Relaxed structures from a DFT study of gaseous TeO(OH); name: hydroxooxotellurium

They can include metastable forms and fragments. An ion may have rearranged or come apart. Learned potentials proposed many of the starting structures.

The neutral form of TeO(OH) (1 H, 2 O and 1 Te atoms, doublet), relaxed in ωB97X-D3(BJ):
4
pbc="F F F"
Te 0.166 0.962 0.639
O 1.39 -0.311 0.939
O -0.957 0.114 -0.696
H -0.599 -0.765 -0.881

The cation of TeO(OH) (1 H, 2 O and 1 Te atoms, charge +1, singlet), relaxed in ωB97X-D3(BJ):
4
pbc="F F F"
Te 0.243 0.887 0.649
O 1.38 -0.388 0.979
O -0.89 0.205 -0.655
H -0.733 -0.704 -0.973

The anion of TeO(OH) (1 H, 2 O and 1 Te atoms, charge -1, singlet), relaxed in ωB97X-D3(BJ):
4
pbc="F F F"
Te 0.189 1.036 0.417
O 1.366 -0.075 1.312
O -1.042 -0.284 -0.515
H -0.513 -0.677 -1.214
